Relaxed structures from a DFT study of an O vacancy holding one H in amorphous In-Ga-Zn oxide (In:Ga:Zn = 1:3:2)

They can include metastable forms and reference structures, such as a clean host or a free molecule. Learned potentials proposed many of the starting structures, and made any amorphous part.

A periodic cell (Ga36HIn12O95Zn24, charge +1), relaxed in HSE06:
168
Lattice="12.7676 0 0 0 12.7676 0 0 0 12.7676" pbc="T T T"
Ga 2.463 5.867 0.027
O 8.808 6.413 0.172
O 11.258 0.304 0.299
O 3.535 4.376 0.322
Ga 7.215 7.358 0.447
Ga 9.004 3.855 0.511
In 12.403 4.351 0.614
O 5.665 6.315 0.565
O 4.266 9.032 0.756
O 7.209 9.329 0.811
O 0.456 8.473 0.94
Zn 9.387 0.257 0.98
Ga 12.457 1.371 1.138
Ga 2.355 9.13 1.081
Ga 11.734 9.521 1.051
Ga 8.818 10.183 1.081
O 6.587 0.836 1.182
O 8.961 2.105 1.349
O 11.577 6.299 1.261
O 10.036 8.822 1.258
O 2.501 7.241 1.433
O 6.55 3.821 1.492
Zn 2.415 12.265 1.558
Ga 5.435 12.314 1.634
O 1.228 5.172 1.713
Zn 4.373 7.018 1.929
Ga 0.522 6.923 2.014
Zn 5.634 9.547 1.96
Ga 7.255 2.257 2.072
O 2.53 2.578 2.134
O 11.9 2.868 2.088
In 9.603 6.647 2.179
O 0.728 0.329 2.264
O 9.432 4.492 2.275
O 2.216 10.488 2.347
O 7.491 7.02 2.411
O 8.985 11.451 2.444
O 4.007 0.095 2.62
Ga 2.653 4.32 2.6
Zn 6.308 5.254 2.701
O 11.826 10.274 2.73
O 4.195 5.305 3.049
O 5.872 11.142 3.024
Ga 10.588 3.419 3.261
O 5.231 8.224 3.332
Zn 1.759 1.515 3.521
In 0.707 11.282 3.578
O 0.211 7.59 3.742
Zn 10.38 11.361 3.795
O 7.072 2.055 3.896
Zn 11.308 8.596 3.872
Zn 7.588 11.018 3.933
O 9.992 7.191 4.122
Ga 6.871 7.632 4.13
Ga 4.179 11.974 4.24
O 10.125 1.931 4.29
O 1.847 4.69 4.284
O 11.46 4.412 4.598
O 6.665 5.809 4.562
O 7.806 9.163 4.592
O 2.268 12.474 4.616
Zn 3.413 5.836 4.743
O 11.918 12.222 4.708
O 2.913 7.689 4.779
Ga 8.468 1.426 4.894
Zn 5.398 1.903 4.917
Ga 4.359 8.758 4.898
O 8.612 12.306 5.008
Ga 0.415 3.994 5.122
O 0.692 2.116 5.152
Ga 1.215 8.156 5.168
O 10.65 9.895 5.175
O 3.792 10.433 5.225
O 3.571 2.448 5.327
O 5.372 0.02 5.418
Zn 10.127 5.729 5.437
O 0.966 10.002 5.408
In 11.596 1.232 5.683
O 5.701 8.019 5.87
O 8.772 4.412 6.033
Zn 2.345 1.136 6.12
Ga 7.021 4.854 6.065
In 9.183 8.796 6.099
O 5.868 3.381 6.349
Ga 2.305 11.098 6.308
In 11.895 10.964 6.532
O 3.436 5.375 6.644
O 8.443 1.621 6.738
Ga 4.024 3.631 6.652
O 0.553 4.51 6.933
O 9.856 7.069 6.9
O 1 7.448 6.866
Ga 8.751 12.242 6.89
O 3.238 12.507 7.147
O 0.781 12.119 7.23
O 10.572 12.594 7.157
Ga 5.133 12.393 7.288
O 11.371 2.37 7.389
Ga 1.778 5.867 7.354
Zn 9.482 3.302 7.461
O 8.819 10.349 7.505
O 6.421 5.744 7.615
Ga 5.755 7.467 7.576
Zn 6.8 2.029 7.718
O 7.114 12.222 7.712
O 5.21 10.581 7.926
O 11.731 9.56 7.996
O 2.337 10.08 8.118
O 3.144 3.015 8.17
O 5.24 1.192 8.331
Ga 12.31 3.706 8.293
Zn 0.699 8.818 8.297
Ga 7.048 10.437 8.385
O 10.644 4.627 8.489
O 7 8.514 8.471
H 2.611 3.671 8.642
O 4.222 7.706 8.564
Zn 10.918 0.915 8.841
In 10.131 6.658 8.878
Ga 3.996 9.541 8.851
Ga 1.635 11.844 8.863
O 7.581 3.343 8.967
Zn 10.221 10.047 9.08
O 1.852 5.703 9.171
Ga 6.878 5.027 9.3
In 3.875 1.704 9.76
Zn 3.77 6.134 9.784
O 8.232 6.151 9.787
O 3.036 12.525 9.845
O 9.566 8.442 9.921
O 12.549 0.885 9.998
O 9.961 2.248 9.99
O 10.156 11.876 9.953
Ga 7.801 7.959 10.062
O 0.542 11.09 10.135
O 0.761 8.195 10.158
O 7.429 10.633 10.217
O 5.354 5.038 10.308
Zn 10.824 3.958 10.404
Ga 0.622 6.39 10.43
Ga 8.242 2.479 10.505
O 11.498 6.222 10.46
Ga 0.491 2.491 10.551
O 4.427 9.82 10.626
O 2.296 2.653 10.688
Ga 8.532 11.964 10.819
O 7.604 0.787 10.85
Ga 0.631 9.627 11.262
In 11.813 12.164 11.272
O 3.201 6.874 11.451
O 6.621 8.072 11.458
O 4.853 2.256 11.633
In 3.456 11.462 11.576
Zn 6.316 10.118 11.749
Zn 4.546 8.135 11.795
O 7.76 3.632 11.872
O 0.87 5.437 11.946
Zn 6.101 0.86 12.05
O 11.87 10.232 12.141
Zn 10.564 6.41 12.154
O 10.567 4.245 12.299
In 5.584 4.333 12.347
O 2.073 10.084 12.272
O 0.448 2.483 12.541
O 8.844 11.54 12.578
O 5.367 11.717 12.591
O 2.768 0.31 12.689
In 2.81 2.392 12.745

A periodic cell (Ga36HIn12O95Zn24, charge +1), relaxed in r2SCAN:
168
Lattice="12.7676 0 0 0 12.7676 0 0 0 12.7676" pbc="T T T"
In 2.855 2.422 0.006
Ga 2.494 5.881 0.064
O 3.595 4.386 0.236
O 8.784 6.327 0.199
O 11.364 0.313 0.364
Ga 8.874 4 0.526
Ga 7.225 7.378 0.473
In 12.392 4.372 0.628
O 5.677 6.32 0.624
O 4.286 9.08 0.747
O 7.226 9.367 0.792
O 0.484 8.483 0.949
Zn 9.486 0.308 0.971
O 6.347 1.059 1.098
Ga 2.379 9.162 1.088
Ga 11.744 9.514 1.069
Ga 8.842 10.218 1.078
Ga 12.569 1.387 1.216
O 10.032 8.814 1.248
O 8.968 2.129 1.283
O 11.6 6.329 1.278
O 6.8 3.936 1.419
O 2.535 7.268 1.457
Zn 2.427 12.286 1.575
Ga 5.421 12.385 1.623
O 1.266 5.188 1.723
Ga 7.292 2.272 2.033
Ga 0.557 6.942 2.042
Zn 4.383 7.027 1.983
Zn 5.647 9.597 1.954
O 2.543 2.614 2.146
O 11.941 2.894 2.097
In 9.641 6.674 2.219
O 9.468 4.521 2.314
O 0.827 0.388 2.373
O 7.536 7.076 2.42
O 2.256 10.507 2.367
O 9.02 11.488 2.438
O 3.997 0.124 2.664
Ga 2.621 4.327 2.704
Zn 6.331 5.29 2.665
O 11.85 10.274 2.745
O 5.924 11.203 2.98
O 4.204 5.293 3.073
Ga 10.607 3.421 3.266
O 5.256 8.257 3.322
In 0.741 11.31 3.607
Zn 2.048 1.531 3.692
O 7.106 2.026 3.849
O 0.248 7.586 3.778
Zn 10.396 11.373 3.811
Zn 11.366 8.61 3.909
Zn 7.61 11.04 3.925
Ga 6.89 7.652 4.139
O 10.012 7.224 4.179
O 10.163 1.909 4.269
Ga 4.196 11.986 4.278
O 1.837 4.74 4.364
O 6.649 5.81 4.529
O 11.457 4.414 4.624
O 7.816 9.195 4.589
O 11.936 12.212 4.731
O 2.3 12.446 4.706
Zn 5.413 1.873 4.821
Zn 3.493 5.814 4.815
O 2.957 7.66 4.784
Ga 8.501 1.414 4.872
Ga 4.386 8.754 4.905
O 8.664 12.289 5.002
O 3.561 2.38 5.066
O 0.729 2.134 5.234
Ga 0.405 3.992 5.178
Ga 1.263 8.123 5.223
O 10.675 9.899 5.188
O 3.842 10.425 5.241
O 5.447 0.006 5.415
Zn 10.123 5.705 5.448
O 0.997 9.978 5.452
In 11.638 1.234 5.706
O 5.736 7.998 5.866
O 8.744 4.383 5.989
Ga 6.98 4.819 6.024
In 9.208 8.764 6.084
O 5.818 3.335 6.295
Ga 2.338 11.133 6.299
Zn 2.321 1.227 6.412
Ga 3.922 3.478 6.561
In 11.932 10.945 6.555
O 8.457 1.606 6.716
O 3.462 5.274 6.689
O 9.862 7.029 6.914
O 1.095 7.403 6.927
Ga 8.792 12.215 6.886
O 0.472 4.556 6.982
O 0.804 12.172 7.237
O 3.317 12.459 7.19
O 10.603 12.579 7.176
Ga 5.203 12.364 7.284
O 11.327 2.372 7.425
Ga 1.818 5.774 7.425
Zn 9.443 3.309 7.451
O 8.874 10.313 7.523
Zn 6.803 2.043 7.645
O 6.455 5.728 7.589
Ga 5.785 7.45 7.579
O 7.163 12.174 7.709
O 2.899 2.61 7.803
O 5.256 10.54 7.92
O 11.761 9.519 8.02
O 2.34 10.091 8.151
Ga 12.254 3.716 8.32
Zn 0.744 8.796 8.308
O 5.357 1.129 8.381
Ga 7.094 10.4 8.39
O 10.58 4.612 8.547
O 7.037 8.48 8.482
O 4.235 7.705 8.553
Ga 4.008 9.545 8.843
Zn 10.896 0.894 8.857
O 7.641 3.338 8.903
In 10.157 6.679 8.902
Ga 1.618 11.846 8.876
Zn 10.254 10.041 9.101
Ga 6.925 5.019 9.271
O 1.885 5.643 9.259
In 3.789 1.763 9.526
O 8.255 6.146 9.819
Zn 3.809 6.178 9.786
O 2.926 12.645 9.891
O 12.562 0.884 10.009
O 9.585 8.452 9.977
O 10.163 11.88 9.954
O 9.972 2.183 10.078
Ga 7.816 7.955 10.096
O 0.513 11.083 10.134
H 2.241 3.825 10.178
O 0.823 8.199 10.18
O 7.448 10.607 10.239
O 5.37 5.051 10.252
Zn 10.75 3.948 10.444
Ga 8.225 2.455 10.478
O 2.197 2.913 10.533
O 11.52 6.249 10.491
Ga 0.638 6.408 10.47
Ga 0.311 2.536 10.583
O 4.427 9.855 10.623
O 7.561 0.776 10.835
Ga 8.528 11.973 10.82
Ga 0.634 9.632 11.276
In 11.814 12.166 11.305
O 4.717 2.259 11.475
O 3.226 6.888 11.471
O 6.611 8.054 11.477
In 3.449 11.515 11.564
O 7.716 3.674 11.775
Zn 4.543 8.177 11.799
Zn 6.309 10.133 11.762
Zn 5.992 0.895 11.935
O 0.908 5.411 11.961
O 11.856 10.216 12.149
Zn 10.546 6.414 12.161
O 10.527 4.275 12.325
In 5.626 4.38 12.286
O 2.069 10.132 12.287
O 0.531 2.487 12.539
O 8.905 11.589 12.581
O 5.365 11.754 12.579
O 2.732 0.356 12.701

A periodic cell (Ga36HIn12O95Zn24, charge +1), relaxed in HSE06:
168
Lattice="12.7676 0 0 0 12.7676 0 0 0 12.7676" pbc="T T T"
In 2.869 2.416 -0.001
Ga 2.489 5.878 0.053
O 3.594 4.382 0.213
O 8.8 6.383 0.194
O 11.377 0.32 0.355
Ga 8.91 3.937 0.524
Ga 7.233 7.39 0.472
In 12.397 4.376 0.621
O 5.69 6.327 0.627
O 4.281 9.056 0.777
O 7.237 9.364 0.793
Zn 9.505 0.292 0.982
O 0.481 8.486 0.957
O 6.331 1.052 1.106
Ga 2.371 9.161 1.096
Ga 11.756 9.529 1.078
Ga 8.849 10.215 1.077
Ga 12.575 1.396 1.207
O 8.947 2.108 1.285
O 11.604 6.321 1.275
O 10.051 8.833 1.256
O 6.76 3.922 1.429
O 2.521 7.262 1.444
Zn 2.42 12.304 1.586
Ga 5.426 12.372 1.629
O 1.264 5.185 1.71
Ga 7.27 2.271 2.032
Ga 0.556 6.939 2.037
Zn 4.375 7.043 1.973
Zn 5.662 9.585 1.959
O 2.559 2.614 2.135
O 11.927 2.899 2.075
In 9.635 6.659 2.203
O 9.467 4.506 2.293
O 0.819 0.402 2.38
O 7.538 7.072 2.423
O 2.226 10.515 2.355
O 9.038 11.478 2.439
O 4.002 0.096 2.668
Ga 2.623 4.328 2.684
Zn 6.326 5.299 2.662
O 11.865 10.28 2.754
O 5.949 11.196 2.966
O 4.189 5.304 3.06
Ga 10.614 3.426 3.263
O 5.264 8.254 3.333
In 0.742 11.319 3.613
Zn 2.033 1.551 3.695
O 7.106 2.019 3.847
O 0.26 7.587 3.775
Zn 10.412 11.361 3.814
Zn 11.368 8.599 3.906
Zn 7.624 11.027 3.922
O 10.024 7.208 4.147
Ga 6.896 7.647 4.14
O 10.16 1.92 4.273
O 1.826 4.721 4.342
Ga 4.179 11.993 4.293
O 6.65 5.814 4.535
O 11.455 4.413 4.619
O 7.829 9.18 4.604
O 11.942 12.216 4.742
O 2.295 12.447 4.711
Zn 5.412 1.875 4.829
Zn 3.458 5.815 4.8
O 2.96 7.668 4.8
Ga 8.5 1.411 4.867
Ga 4.393 8.753 4.909
O 8.666 12.291 5
O 3.555 2.373 5.077
O 0.71 2.137 5.229
Ga 0.399 3.992 5.174
Ga 1.265 8.129 5.22
O 10.691 9.892 5.195
O 3.836 10.421 5.231
O 5.431 0.008 5.419
Zn 10.114 5.717 5.446
O 1 9.98 5.45
In 11.629 1.239 5.698
O 5.739 8.007 5.873
O 8.731 4.408 6.01
Ga 6.968 4.828 6.031
In 9.22 8.783 6.092
O 5.807 3.343 6.295
Ga 2.337 11.124 6.299
Zn 2.334 1.213 6.416
Ga 3.912 3.473 6.564
In 11.936 10.96 6.555
O 8.445 1.61 6.706
O 3.433 5.258 6.674
O 9.879 7.057 6.911
O 1.088 7.401 6.919
Ga 8.793 12.217 6.879
O 0.471 4.55 6.978
O 0.818 12.152 7.246
O 3.321 12.438 7.191
O 10.601 12.585 7.172
Ga 5.206 12.356 7.285
O 11.327 2.37 7.414
Zn 9.44 3.307 7.446
Ga 1.805 5.775 7.422
O 8.876 10.318 7.52
Zn 6.793 2.052 7.646
O 6.437 5.733 7.595
Ga 5.792 7.463 7.583
O 7.166 12.167 7.693
O 2.918 2.59 7.811
O 5.264 10.54 7.931
O 11.776 9.557 8.024
O 2.351 10.077 8.161
Ga 12.244 3.716 8.308
Zn 0.741 8.791 8.308
O 5.357 1.116 8.379
Ga 7.101 10.407 8.394
O 10.581 4.62 8.53
O 7.04 8.489 8.487
O 4.253 7.711 8.566
Zn 10.898 0.902 8.861
O 7.607 3.339 8.919
In 10.137 6.671 8.892
Ga 4.021 9.547 8.854
Ga 1.639 11.818 8.874
Zn 10.254 10.04 9.099
Ga 6.908 5.023 9.273
O 1.874 5.655 9.253
In 3.795 1.737 9.527
O 8.242 6.15 9.803
Zn 3.805 6.18 9.791
O 2.939 12.626 9.89
O 12.541 0.891 10.029
O 9.949 2.209 10.048
O 9.58 8.441 9.958
O 10.169 11.88 9.972
Ga 7.814 7.955 10.096
H 2.245 3.803 10.172
O 0.796 8.199 10.185
O 7.456 10.624 10.236
O 0.537 11.096 10.154
O 5.376 5.056 10.277
Zn 10.743 3.96 10.433
Ga 8.212 2.46 10.481
O 2.198 2.896 10.524
O 11.507 6.243 10.474
Ga 0.622 6.405 10.462
Ga 0.32 2.531 10.587
O 4.428 9.866 10.631
Ga 8.536 11.98 10.83
O 7.569 0.78 10.852
Ga 0.645 9.636 11.279
In 11.822 12.164 11.305
O 4.703 2.235 11.461
O 3.232 6.887 11.473
O 6.615 8.069 11.477
In 3.443 11.517 11.573
O 7.724 3.666 11.799
Zn 4.533 8.19 11.809
Zn 6.312 10.141 11.751
Zn 5.991 0.892 11.945
O 0.899 5.423 11.957
Zn 10.556 6.42 12.161
O 11.883 10.233 12.163
O 10.535 4.271 12.323
In 5.632 4.404 12.305
O 2.092 10.11 12.28
O 0.538 2.496 12.539
O 8.904 11.586 12.586
O 5.351 11.746 12.59
O 2.725 0.355 12.701
